Relaxed point defects in Si30C28BN (P3)

Each is one defect in a periodic cell, named by the atoms that it adds and removes. Nearby atoms may have rearranged, and its site needn't be the most stable one. Unless it was free, the lattice is the bulk crystal's, which may come from another functional.

One C vacancy (B3C83N3Si90, charge -2), loosely relaxed in r2SCAN:
179
Lattice="8.0059 4.6222 0 0 9.2444 0 0 0 25.2156" pbc="T T T"
Si 0.015 0.024 0.005
C 0.027 0.037 1.887
N 2.686 1.582 1.871
B 0.001 3.112 1.86
B 5.361 3.12 1.867
C 2.686 4.662 1.87
N 0.015 6.197 1.877
N 5.349 6.193 1.881
B 2.683 7.748 1.883
C 5.36 9.266 1.867
Si 1.797 3.143 2.522
Si 4.444 4.662 2.543
Si 1.799 6.188 2.55
Si 7.133 6.178 2.546
Si 4.482 7.749 2.545
Si 7.119 9.293 2.544
Si 4.482 10.799 2.526
Si 7.158 12.379 2.55
Si 1.794 9.313 2.566
C 1.795 3.158 4.364
C 4.454 4.677 4.422
C 1.784 6.211 4.429
C 7.111 6.185 4.431
C 4.5 7.73 4.43
C 7.134 9.32 4.425
C 4.497 10.802 4.372
C 7.187 12.375 4.427
C 1.823 9.361 4.459
Si 0.014 3.122 5.033
Si 5.366 3.1 5.035
Si 0.048 0.057 5.087
Si 2.75 1.694 5.112
Si 2.668 4.657 5.07
Si 0.026 6.211 5.087
Si 5.346 6.182 5.082
Si 2.693 7.771 5.051
Si 5.361 9.279 5.07
C 2.639 4.574 6.922
C 7.959 7.743 6.924
C 2.698 7.756 6.944
C 5.389 9.226 6.946
C 5.32 12.278 6.896
C 0.048 0.059 6.966
C 5.329 6.148 6.953
C 0.02 6.199 6.962
Si 3.233 2.567 7.398
Si 0.891 4.624 7.545
Si 3.54 6.116 7.55
Si 6.227 10.792 7.545
Si 0.967 1.69 7.636
Si 6.199 4.585 7.552
Si 0.918 7.743 7.563
Si 6.219 7.69 7.554
Si 3.632 9.364 7.628
C 3.51 2.995 9.447
C 0.835 1.515 9.535
C 0.873 4.593 9.457
C 6.197 4.582 9.453
C 3.541 6.117 9.453
C 0.883 7.686 9.464
C 6.211 7.671 9.463
C 3.563 9.18 9.531
C 6.211 10.758 9.457
Si 4.399 4.533 10.026
Si 1.765 3.04 10.086
Si 1.764 6.129 10.069
Si 7.081 6.12 10.092
Si 4.433 7.649 10.09
Si 1.768 9.222 10.092
Si 7.1 9.214 10.072
Si 4.421 10.751 10.083
Si 7.099 12.294 10.069
C 1.757 3.053 12.005
C 4.426 4.578 11.968
C 1.764 6.131 11.984
C 7.085 6.127 12.003
C 4.438 7.655 12.002
C 1.764 9.214 12.002
C 7.099 9.21 11.989
C 4.439 10.748 12.003
C 7.102 12.294 11.984
Si 0.868 1.514 12.598
Si 3.542 3.049 12.592
Si 0.875 4.594 12.598
Si 6.2 4.591 12.592
Si 3.548 6.122 12.592
Si 0.877 7.677 12.595
Si 6.21 7.671 12.605
Si 3.55 9.21 12.596
Si 6.214 10.756 12.597
C 0.877 1.52 14.503
C 3.548 3.06 14.502
C 0.878 4.605 14.503
C 6.214 4.598 14.499
C 3.547 6.137 14.498
C 0.88 7.682 14.5
C 6.218 7.685 14.507
C 3.55 9.222 14.502
C 6.22 10.765 14.502
Si 2.66 4.603 15.121
Si 5.328 6.145 15.118
Si 2.661 7.685 15.118
Si 7.999 7.689 15.123
Si 5.329 9.229 15.122
Si 2.66 10.768 15.118
Si 7.998 10.77 15.123
Si 5.327 12.308 15.121
Si 7.995 13.849 15.118
C 2.665 4.616 17.024
C 5.334 6.157 17.021
C 2.665 7.698 17.023
C 8.003 7.699 17.026
C 5.335 9.24 17.024
C 2.665 10.779 17.022
C 8.003 10.78 17.025
C 5.334 12.32 17.025
C 8.002 13.861 17.022
Si 0.887 1.533 17.641
Si 3.554 3.073 17.641
Si 0.886 4.615 17.642
Si 6.223 4.615 17.64
Si 3.555 6.155 17.64
Si 0.886 7.696 17.641
Si 6.223 7.696 17.64
Si 3.555 9.237 17.64
Si 6.223 10.778 17.642
C 0.89 1.537 19.531
C 3.557 3.079 19.532
C 0.889 4.62 19.533
C 6.226 4.62 19.531
C 3.558 6.159 19.53
C 0.888 7.701 19.531
C 6.225 7.7 19.531
C 3.557 9.243 19.531
C 6.227 10.782 19.532
Si 1.777 3.077 20.164
Si 4.448 4.616 20.164
Si 1.78 6.161 20.165
Si 7.117 6.16 20.163
Si 4.444 7.7 20.162
Si 1.779 9.238 20.164
Si 7.115 9.238 20.164
Si 4.448 10.782 20.164
Si 7.114 12.322 20.165
C 1.777 3.084 22.055
C 4.451 4.619 22.055
C 1.784 6.167 22.055
C 7.123 6.166 22.051
C 4.444 7.706 22.051
C 1.782 9.24 22.055
C 7.119 9.24 22.054
C 4.453 10.789 22.054
C 7.114 12.328 22.056
Si 0.9 1.54 22.685
Si 3.554 3.085 22.686
Si 0.894 4.636 22.687
Si 6.234 4.637 22.686
Si 3.568 6.164 22.685
Si 0.885 7.706 22.688
Si 6.221 7.705 22.68
Si 3.564 9.258 22.686
Si 6.237 10.784 22.686
C 0.914 1.544 24.562
C 3.549 3.093 24.564
C 0.902 4.658 24.565
C 6.243 4.661 24.564
C 3.58 6.169 24.564
C 0.881 7.715 24.569
C 6.215 7.711 24.553
C 3.571 9.282 24.563
C 6.249 10.786 24.564
Si 2.678 1.563 25.204
Si 0.004 3.1 25.177
Si 5.35 3.106 25.183
Si 2.682 4.645 25.212
Si 0.009 6.185 25.203
Si 5.346 6.184 25.203
Si 2.681 7.73 25.192
Si 5.349 9.258 25.209

One C vacancy (B3C83N3Si90, charge +1, atomic moments summing to 0.4 μB), loosely relaxed in r2SCAN:
179
Lattice="8.0059 4.6222 0 0 9.2444 0 0 0 25.2156" pbc="T T T"
N 2.675 1.545 1.878
B 5.335 3.091 1.888
C 2.685 4.635 1.874
N 5.328 6.173 1.88
B 2.666 7.706 1.877
C 0.014 9.235 1.872
C 5.329 9.253 1.874
N 8.003 10.805 1.881
B 8.004 7.71 1.989
Si 1.881 3.091 2.495
Si 4.438 4.649 2.547
Si 1.779 6.15 2.537
Si 7.071 6.082 2.492
Si 4.459 7.727 2.538
Si 1.773 9.261 2.535
Si 7.069 9.343 2.496
Si 4.449 10.776 2.542
Si 7.132 12.349 2.546
Si 0.006 3.094 4.295
C 1.852 3.078 4.394
C 4.442 4.676 4.446
C 7.085 6.127 4.39
C 1.757 6.154 4.43
C 4.481 7.713 4.43
C 1.779 9.285 4.427
C 7.09 9.318 4.396
C 4.431 10.785 4.432
C 7.151 12.334 4.441
Si 5.34 3.101 5.038
Si 2.671 7.71 5.029
Si 0.015 0.012 5.07
Si 2.663 4.635 5.072
Si 0.005 6.176 5.088
Si 5.343 6.19 5.088
Si 5.329 9.258 5.073
Si 2.676 10.783 5.089
C 0.011 0.019 6.947
C 5.338 3.114 6.934
C 2.624 4.594 6.947
C 2.67 7.703 6.925
C 5.321 9.278 6.945
C 5.388 6.207 6.959
C 2.701 10.775 6.953
C 7.988 10.778 6.953
Si 0.953 1.535 7.609
Si 3.56 3.079 7.58
Si 0.791 4.556 7.605
Si 6.241 4.642 7.583
Si 3.548 6.17 7.585
Si 0.9 7.697 7.582
Si 6.259 7.807 7.618
Si 3.559 9.234 7.578
Si 6.21 10.807 7.579
C 0.895 1.527 9.487
C 3.556 3.076 9.464
C 0.872 4.597 9.48
C 6.228 4.622 9.464
C 3.553 6.155 9.462
C 0.89 7.692 9.461
C 6.228 7.705 9.489
C 3.557 9.233 9.462
C 6.222 10.784 9.464
Si 1.778 3.066 10.11
Si 4.447 4.612 10.098
Si 1.772 6.145 10.094
Si 7.118 6.156 10.104
Si 4.44 7.693 10.104
Si 1.781 9.225 10.107
Si 7.106 9.241 10.12
Si 4.443 10.776 10.099
Si 7.113 12.319 10.099
C 1.777 3.069 11.997
C 4.445 4.61 11.989
C 1.774 6.147 11.986
C 7.114 6.152 11.993
C 4.442 7.69 11.994
C 1.778 9.227 11.996
C 7.11 9.237 12.004
C 4.443 10.772 11.99
C 7.113 12.315 11.99
Si 0.889 1.531 12.617
Si 3.557 3.073 12.617
Si 0.887 4.613 12.62
Si 6.226 4.615 12.615
Si 3.555 6.153 12.615
Si 0.887 7.693 12.616
Si 6.224 7.696 12.619
Si 3.556 9.235 12.618
Si 6.223 10.78 12.62
C 0.889 1.535 14.503
C 3.558 3.077 14.503
C 0.889 4.617 14.505
C 6.226 4.617 14.502
C 3.557 6.157 14.502
C 0.888 7.697 14.502
C 6.225 7.699 14.504
C 3.558 9.24 14.504
C 6.225 10.783 14.505
Si 0 3.079 15.132
Si 5.338 3.081 15.134
Si 2.669 4.62 15.133
Si 0 6.161 15.134
Si 5.337 6.161 15.132
Si 2.669 7.702 15.132
Si 0.001 9.243 15.131
Si 5.338 9.244 15.133
Si 2.669 10.784 15.132
C 0.002 0.002 17.026
C 2.671 1.543 17.027
C 0.002 3.084 17.028
C 5.339 3.084 17.029
C 2.67 4.626 17.028
C 0.002 6.166 17.028
C 5.338 6.166 17.027
C 2.67 7.706 17.027
C 5.339 9.247 17.028
Si 0.891 1.539 17.644
Si 3.558 3.08 17.646
Si 0.89 4.621 17.646
Si 6.228 4.622 17.646
Si 3.559 6.162 17.647
Si 0.89 7.703 17.646
Si 6.227 7.703 17.645
Si 3.558 9.243 17.647
Si 6.228 10.784 17.646
C 0.89 1.538 19.536
C 3.556 3.078 19.537
C 0.889 4.62 19.538
C 6.227 4.622 19.538
C 3.559 6.16 19.54
C 0.888 7.7 19.539
C 6.226 7.7 19.537
C 3.558 9.243 19.54
C 6.228 10.781 19.538
Si 1.775 3.076 20.162
Si 4.447 4.613 20.16
Si 1.779 6.156 20.163
Si 7.118 6.159 20.162
Si 4.446 7.699 20.163
Si 1.776 9.238 20.162
Si 7.115 9.235 20.162
Si 4.448 10.781 20.16
Si 7.112 12.321 20.16
C 1.771 3.074 22.065
C 4.446 4.607 22.059
C 1.779 6.154 22.066
C 7.118 6.158 22.065
C 4.444 7.696 22.066
C 1.775 9.233 22.065
C 7.114 9.23 22.065
C 4.449 10.779 22.059
C 7.109 12.318 22.059
Si 0.892 1.535 22.681
Si 3.55 3.073 22.673
Si 0.886 4.621 22.683
Si 6.226 4.624 22.673
Si 3.564 6.151 22.671
Si 0.879 7.695 22.671
Si 6.223 7.695 22.682
Si 3.558 9.248 22.671
Si 6.231 10.776 22.673
C 0.899 1.535 24.594
C 3.54 3.074 24.57
C 0.89 4.631 24.596
C 6.23 4.635 24.569
C 3.57 6.151 24.564
C 0.872 7.696 24.564
C 6.214 7.697 24.595
C 3.561 9.256 24.563
C 6.238 10.774 24.57
Si 5.336 3.085 25.18
Si 2.678 4.628 25.195
Si 5.331 6.159 25.173
Si 2.667 7.705 25.173
Si 8.005 7.706 25.211
Si 0.002 9.239 25.194
Si 5.331 9.252 25.195
Si 2.677 10.781 25.171
Si 8.004 10.794 25.172

One C vacancy (B3C83N3Si90, charge -1, atomic moments summing to 0.4 μB), relaxed in r2SCAN:
179
Lattice="8.0059 4.6222 0 0 9.2444 0 0 0 25.2156" pbc="T T T"
B 0.013 3.081 1.878
C 2.69 4.622 1.884
N 0.011 6.175 1.886
N 5.349 6.17 1.884
B 2.683 7.701 1.877
C 5.363 9.239 1.875
C 0.021 9.251 1.883
N 2.684 10.79 1.877
B 5.351 12.333 1.875
Si 1.814 3.091 2.546
Si 4.449 4.641 2.542
Si 1.791 6.142 2.542
Si 7.13 6.147 2.543
Si 4.481 7.72 2.539
Si 1.788 9.264 2.535
Si 7.125 9.264 2.539
Si 4.47 10.764 2.524
Si 7.147 12.353 2.549
C 1.83 3.067 4.431
C 4.45 4.658 4.431
C 1.772 6.152 4.429
C 7.113 6.161 4.435
C 4.495 7.701 4.429
C 1.794 9.268 4.415
C 7.139 9.286 4.424
C 4.481 10.767 4.389
C 7.16 12.345 4.444
Si 0.024 3.093 5.035
Si 2.681 7.708 5.025
Si 5.337 12.323 5.031
Si 0.037 0.027 5.075
Si 2.671 4.617 5.068
Si 0.011 6.182 5.082
Si 5.35 6.164 5.079
Si 5.367 9.249 5.056
Si 2.743 10.747 5.125
C 5.257 3.047 6.925
C 2.643 4.624 6.943
C 2.681 7.702 6.922
C 7.972 7.757 6.928
C 5.378 9.228 6.931
C 0.077 0.073 6.962
C 5.335 6.16 6.955
C 7.996 10.831 6.961
Si 3.588 9.293 7.492
Si 1.008 1.737 7.633
Si 3.29 2.932 7.582
Si 6.213 4.62 7.571
Si 0.867 4.65 7.562
Si 3.552 6.15 7.563
Si 0.909 7.74 7.565
Si 6.224 7.701 7.563
Si 6.202 10.79 7.557
C 3.546 9.237 9.447
C 0.856 1.551 9.515
C 3.528 3.072 9.484
C 0.873 4.625 9.463
C 6.21 4.613 9.46
C 3.544 6.155 9.456
C 0.884 7.71 9.46
C 6.213 7.699 9.46
C 6.207 10.784 9.456
Si 1.758 3.08 10.109
Si 4.426 4.602 10.073
Si 1.765 6.161 10.081
Si 7.092 6.154 10.092
Si 4.429 7.698 10.072
Si 7.097 9.241 10.08
Si 1.77 9.25 10.08
Si 4.422 10.776 10.075
Si 7.103 12.318 10.077
C 1.758 3.079 12.005
C 4.432 4.612 11.983
C 1.764 6.154 11.985
C 7.092 6.153 11.995
C 4.433 7.692 11.983
C 1.766 9.238 11.986
C 7.099 9.235 11.984
C 4.432 10.773 11.984
C 7.102 12.316 11.981
Si 0.872 1.536 12.603
Si 3.544 3.076 12.6
Si 0.873 4.62 12.606
Si 6.209 4.616 12.602
Si 3.546 6.157 12.599
Si 0.877 7.701 12.598
Si 6.21 7.697 12.602
Si 3.546 9.237 12.599
Si 6.211 10.779 12.598
C 0.878 1.536 14.499
C 3.549 3.078 14.496
C 0.878 4.622 14.499
C 6.216 4.616 14.497
C 3.548 6.159 14.495
C 0.879 7.7 14.495
C 6.216 7.701 14.498
C 3.549 9.24 14.496
C 6.217 10.782 14.495
Si 2.661 1.54 15.12
Si 5.329 3.08 15.123
Si 2.66 4.622 15.122
Si 7.997 4.621 15.122
Si 5.329 6.162 15.121
Si 2.66 7.703 15.12
Si 7.997 7.704 15.122
Si 5.329 9.245 15.121
Si 7.997 10.786 15.123
C 2.666 1.543 17.018
C 5.335 3.084 17.021
C 2.665 4.625 17.02
C 8.003 4.625 17.02
C 5.335 6.166 17.02
C 2.666 7.707 17.02
C 8.003 7.707 17.021
C 5.334 9.248 17.019
C 8.003 10.789 17.021
Si 0.887 1.539 17.64
Si 3.555 3.08 17.64
Si 0.886 4.622 17.641
Si 6.224 4.621 17.641
Si 3.555 6.162 17.64
Si 0.886 7.703 17.641
Si 6.223 7.703 17.64
Si 3.555 9.244 17.64
Si 6.224 10.784 17.641
C 0.892 1.536 19.529
C 3.557 3.077 19.529
C 0.89 4.62 19.531
C 6.228 4.62 19.53
C 3.56 6.159 19.529
C 0.889 7.7 19.529
C 6.226 7.7 19.529
C 3.559 9.243 19.53
C 6.228 10.781 19.53
Si 1.777 3.076 20.162
Si 4.448 4.613 20.16
Si 1.781 6.158 20.162
Si 7.119 6.158 20.161
Si 4.446 7.698 20.161
Si 1.78 9.235 20.162
Si 7.117 9.235 20.161
Si 4.45 10.78 20.162
Si 7.115 12.32 20.162
C 1.778 3.073 22.055
C 4.452 4.606 22.053
C 1.787 6.156 22.055
C 7.125 6.156 22.052
C 4.447 7.694 22.054
C 1.783 9.228 22.055
C 7.121 9.228 22.054
C 4.456 10.778 22.055
C 7.115 12.317 22.054
Si 0.902 1.528 22.681
Si 3.556 3.072 22.681
Si 0.896 4.625 22.683
Si 6.234 4.625 22.68
Si 3.571 6.149 22.681
Si 0.887 7.694 22.682
Si 6.225 7.693 22.681
Si 3.565 9.246 22.682
Si 6.24 10.773 22.681
C 0.915 1.524 24.565
C 3.55 3.073 24.565
C 0.903 4.636 24.568
C 6.242 4.636 24.564
C 3.583 6.145 24.566
C 0.88 7.695 24.567
C 6.219 7.693 24.563
C 3.573 9.256 24.565
C 6.251 10.769 24.566
Si 0.011 3.079 25.184
Si 2.681 4.62 25.212
Si 0.01 6.163 25.196
Si 5.349 6.161 25.194
Si 2.68 7.702 25.184
Si 0.012 9.246 25.211
Si 5.351 9.241 25.207
Si 2.681 10.783 25.192
Si 5.348 12.328 25.183

One N vacancy (B3C84N2Si90, charge +1), relaxed in r2SCAN:
179
Lattice="8.0059 4.6222 0 0 9.2444 0 0 0 25.2156" pbc="T T T"
B 0.004 3.073 1.876
B 5.313 3.099 1.865
C 2.686 4.64 1.882
C 7.988 4.622 1.882
N 5.338 6.176 1.894
B 2.686 7.711 1.87
C 5.358 9.24 1.889
N 8.003 10.792 1.894
Si 1.775 3.162 2.587
Si 4.439 4.662 2.553
Si 7.107 6.148 2.55
Si 1.763 6.159 2.557
Si 4.479 7.721 2.553
Si 1.73 9.214 2.582
Si 7.119 9.257 2.551
Si 4.52 10.761 2.589
Si 7.128 12.321 2.559
C 4.445 4.663 4.439
C 1.761 6.158 4.439
C 7.098 6.154 4.438
C 4.48 7.703 4.44
C 7.117 9.279 4.437
C 7.143 12.323 4.44
C 1.81 3.088 4.457
C 1.77 9.276 4.457
C 4.438 10.772 4.457
Si 5.339 3.096 5.047
Si 2.676 7.706 5.047
Si 8.002 7.707 5.046
Si 2.67 1.546 5.096
Si 2.677 4.637 5.083
Si 7.998 4.629 5.082
Si 0.001 6.167 5.096
Si 5.34 6.17 5.095
Si 5.347 9.24 5.084
C 0.001 3.085 6.937
C 5.337 3.086 6.937
C 2.671 7.707 6.938
C 2.67 1.543 6.965
C 2.671 4.628 6.957
C 8.005 4.625 6.957
C 0 6.166 6.964
C 5.339 6.167 6.965
C 5.341 9.246 6.958
Si 0.887 1.542 7.583
Si 3.56 3.082 7.583
Si 0.889 4.62 7.582
Si 6.225 4.621 7.584
Si 3.557 6.166 7.584
Si 0.892 7.704 7.582
Si 6.23 7.703 7.585
Si 3.559 9.242 7.584
Si 6.224 10.787 7.583
C 0.887 1.538 9.464
C 3.559 3.079 9.464
C 0.888 4.618 9.463
C 6.225 4.617 9.465
C 3.556 6.161 9.465
C 0.89 7.701 9.463
C 6.228 7.701 9.465
C 3.557 9.24 9.465
C 6.225 10.784 9.464
Si 1.777 3.076 10.096
Si 4.445 4.617 10.098
Si 1.777 6.157 10.097
Si 7.114 6.157 10.097
Si 4.446 7.697 10.098
Si 1.777 9.238 10.096
Si 7.115 9.239 10.097
Si 4.446 10.779 10.096
Si 7.115 12.32 10.097
C 1.776 3.072 11.986
C 4.444 4.614 11.987
C 1.775 6.154 11.987
C 7.113 6.154 11.987
C 4.445 7.695 11.987
C 1.776 9.236 11.986
C 7.113 9.236 11.987
C 4.444 10.776 11.986
C 7.114 12.317 11.987
Si 0.888 1.536 12.609
Si 3.556 3.076 12.608
Si 0.888 4.617 12.609
Si 6.225 4.617 12.609
Si 3.556 6.158 12.609
Si 0.888 7.699 12.609
Si 6.225 7.699 12.61
Si 3.556 9.239 12.609
Si 6.225 10.78 12.609
C 0.888 1.539 14.496
C 3.557 3.08 14.495
C 0.888 4.62 14.495
C 6.226 4.62 14.496
C 3.557 6.161 14.496
C 0.888 7.702 14.495
C 6.226 7.702 14.497
C 3.557 9.242 14.496
C 6.226 10.783 14.496
Si 0 0.001 15.123
Si 2.669 1.542 15.121
Si 0.001 3.083 15.123
Si 5.337 3.083 15.122
Si 2.669 4.623 15.122
Si 0 6.164 15.122
Si 5.337 6.164 15.123
Si 2.668 7.705 15.123
Si 5.337 9.246 15.122
C 0.001 0.005 17.018
C 2.67 1.546 17.017
C 0.001 3.087 17.019
C 5.339 3.087 17.019
C 2.67 4.628 17.018
C 0.001 6.168 17.018
C 5.339 6.168 17.018
C 2.67 7.709 17.019
C 5.339 9.25 17.018
Si 0.89 1.542 17.632
Si 3.558 3.083 17.632
Si 0.889 4.624 17.634
Si 6.227 4.624 17.634
Si 3.559 6.164 17.634
Si 0.889 7.705 17.633
Si 6.227 7.706 17.634
Si 3.559 9.246 17.633
Si 6.228 10.786 17.634
C 0.889 1.539 19.526
C 3.556 3.08 19.525
C 0.889 4.623 19.528
C 6.227 4.622 19.528
C 3.558 6.161 19.527
C 0.887 7.701 19.527
C 6.225 7.703 19.527
C 3.558 9.244 19.527
C 6.228 10.783 19.527
Si 1.775 3.079 20.143
Si 4.446 4.616 20.145
Si 7.115 6.161 20.146
Si 4.445 7.699 20.147
Si 1.777 9.237 20.144
Si 4.45 10.782 20.144
Si 1.779 6.16 20.15
Si 7.115 9.238 20.15
Si 7.113 12.322 20.15
C 1.77 3.076 22.046
C 4.447 4.612 22.047
C 7.112 6.159 22.049
C 4.443 7.693 22.05
C 1.776 9.23 22.048
C 4.451 10.78 22.047
C 1.78 6.158 22.053
C 7.114 9.231 22.053
C 7.109 12.319 22.052
Si 0.889 1.532 22.641
Si 3.55 3.078 22.638
Si 3.561 9.244 22.641
Si 0.888 4.628 22.667
Si 6.227 4.626 22.666
Si 3.562 6.152 22.666
Si 0.878 7.695 22.666
Si 6.218 7.698 22.669
Si 6.234 10.774 22.666
C 3.544 3.086 24.549
C 0.885 1.529 24.552
C 0.893 4.638 24.566
C 6.229 4.638 24.564
C 3.573 6.148 24.564
C 0.87 7.697 24.565
C 6.207 7.698 24.569
C 3.571 9.246 24.554
C 6.24 10.771 24.565
Si 2.666 10.783 25.009
Si 2.666 4.629 25.198
Si 0 6.164 25.18
Si 5.338 6.164 25.182
Si 2.665 7.698 25.165
Si 8.002 7.713 25.174
Si 5.346 9.248 25.205
Si 5.341 12.327 25.161
Si 8.002 13.862 25.198

One N vacancy (B3C84N2Si90, charge -1), loosely relaxed in r2SCAN:
179
Lattice="8.0059 4.6222 0 0 9.2444 0 0 0 25.2156" pbc="T T T"
C 0.019 0.017 1.891
B 0.033 3.068 1.886
B 5.292 3.068 1.883
C 2.689 4.609 1.885
N -0.001 6.172 1.895
N 5.339 6.176 1.896
B 2.679 7.742 1.88
C 5.334 9.261 1.9
Si 4.441 4.652 2.543
Si 1.772 6.151 2.542
Si 7.119 6.151 2.54
Si 4.475 7.729 2.545
Si 7.112 9.253 2.537
Si 7.136 12.333 2.546
Si 1.869 3.001 2.56
Si 1.833 9.372 2.587
Si 4.354 10.75 2.631
C 4.45 4.66 4.445
C 1.765 6.155 4.439
C 7.104 6.153 4.444
C 4.484 7.705 4.448
C 7.122 9.276 4.44
C 7.15 12.324 4.443
C 1.812 3.092 4.475
C 1.769 9.265 4.494
C 4.466 10.773 4.518
Si 0.013 3.087 5.031
Si 5.35 3.09 5.048
Si 2.671 7.708 5.038
Si 0.004 0.002 5.078
Si 2.673 4.628 5.071
Si 0.006 6.166 5.079
Si 5.345 6.17 5.086
Si 5.356 9.246 5.085
Si 2.678 10.789 5.103
C 0.002 3.082 6.942
C 2.677 7.703 6.947
C 2.673 1.543 6.987
C 5.343 3.092 6.953
C 2.677 4.629 6.964
C 8.003 4.626 6.97
C 0.003 6.166 6.965
C 5.342 6.166 6.971
C 5.347 9.24 6.974
Si 0.888 1.541 7.579
Si 3.564 3.084 7.58
Si 0.893 4.617 7.571
Si 6.228 4.623 7.583
Si 3.561 6.165 7.578
Si 0.895 7.705 7.573
Si 6.235 7.7 7.582
Si 3.563 9.239 7.58
Si 6.227 10.786 7.576
C 0.887 1.538 9.471
C 3.561 3.08 9.471
C 0.89 4.618 9.465
C 6.226 4.619 9.474
C 3.559 6.16 9.47
C 0.891 7.7 9.467
C 6.23 7.698 9.473
C 3.559 9.238 9.472
C 6.227 10.783 9.468
Si 1.778 3.075 10.091
Si 4.447 4.616 10.096
Si 1.779 6.156 10.091
Si 7.116 6.156 10.097
Si 4.448 7.696 10.095
Si 1.778 9.238 10.092
Si 7.116 9.238 10.092
Si 4.446 10.778 10.092
Si 7.116 12.32 10.093
C 1.776 3.071 11.986
C 4.445 4.613 11.99
C 1.776 6.152 11.986
C 7.114 6.153 11.991
C 4.446 7.693 11.989
C 1.776 9.234 11.987
C 7.114 9.234 11.987
C 4.445 10.774 11.986
C 7.114 12.316 11.988
Si 0.888 1.535 12.607
Si 3.556 3.075 12.606
Si 0.888 4.616 12.606
Si 6.226 4.616 12.608
Si 3.556 6.157 12.607
Si 0.888 7.697 12.606
Si 6.226 7.697 12.608
Si 3.557 9.238 12.607
Si 6.225 10.779 12.606
C 0.888 1.537 14.492
C 3.557 3.078 14.491
C 0.888 4.619 14.491
C 6.226 4.618 14.493
C 3.557 6.16 14.493
C 0.888 7.7 14.491
C 6.226 7.7 14.493
C 3.556 9.241 14.492
C 6.226 10.782 14.491
Si 0 0 15.123
Si 2.668 1.541 15.122
Si 0 3.082 15.123
Si 5.337 3.081 15.122
Si 2.668 4.622 15.122
Si 0 6.163 15.123
Si 5.337 6.163 15.123
Si 2.668 7.704 15.123
Si 5.337 9.245 15.122
C 0.001 0.004 17.01
C 2.669 1.545 17.01
C 0 3.086 17.011
C 5.338 3.084 17.01
C 2.668 4.626 17.01
C 0 6.167 17.011
C 5.338 6.167 17.011
C 2.669 7.708 17.011
C 5.338 9.249 17.01
Si 0.889 1.541 17.637
Si 3.557 3.082 17.636
Si 0.888 4.623 17.639
Si 6.226 4.621 17.635
Si 3.556 6.163 17.636
Si 0.888 7.703 17.638
Si 6.226 7.706 17.636
Si 3.557 9.246 17.638
Si 6.227 10.785 17.639
C 0.886 1.538 19.515
C 3.554 3.081 19.514
C 0.885 4.624 19.519
C 6.226 4.619 19.511
C 3.554 6.162 19.512
C 0.885 7.7 19.518
C 6.222 7.704 19.513
C 3.556 9.244 19.517
C 6.227 10.783 19.519
Si 1.772 3.079 20.15
Si 4.447 4.621 20.148
Si 7.107 6.16 20.147
Si 1.778 6.16 20.158
Si 4.443 7.696 20.152
Si 1.774 9.236 20.152
Si 7.112 9.237 20.159
Si 4.447 10.783 20.152
Si 7.11 12.323 20.158
C 1.765 3.078 22.029
C 4.447 4.62 22.025
C 1.777 6.159 22.049
C 7.099 6.159 22.022
C 4.439 7.693 22.029
C 1.772 9.231 22.032
C 7.11 9.232 22.05
C 4.448 10.783 22.032
C 7.105 12.321 22.049
Si 0.877 1.533 22.647
Si 3.546 3.082 22.651
Si 0.888 4.623 22.677
Si 6.219 4.632 22.672
Si 3.565 6.155 22.672
Si 0.879 7.702 22.676
Si 6.209 7.695 22.677
Si 3.558 9.249 22.66
Si 6.223 10.776 22.677
C 0.853 1.532 24.483
C 3.544 3.102 24.494
C 3.569 9.25 24.507
C 0.891 4.637 24.567
C 6.223 4.636 24.569
C 3.567 6.154 24.566
C 0.869 7.703 24.566
C 6.2 7.705 24.573
C 6.233 10.776 24.567
Si 0.007 0.023 25.193
Si 2.633 1.557 25.17
Si 0.004 3.066 25.169
Si 5.305 3.084 25.163
Si 2.678 4.608 25.192
Si 5.334 6.168 25.186
Si 2.677 7.731 25.164
Si 5.309 9.257 25.204
Si 8.003 10.788 25.182
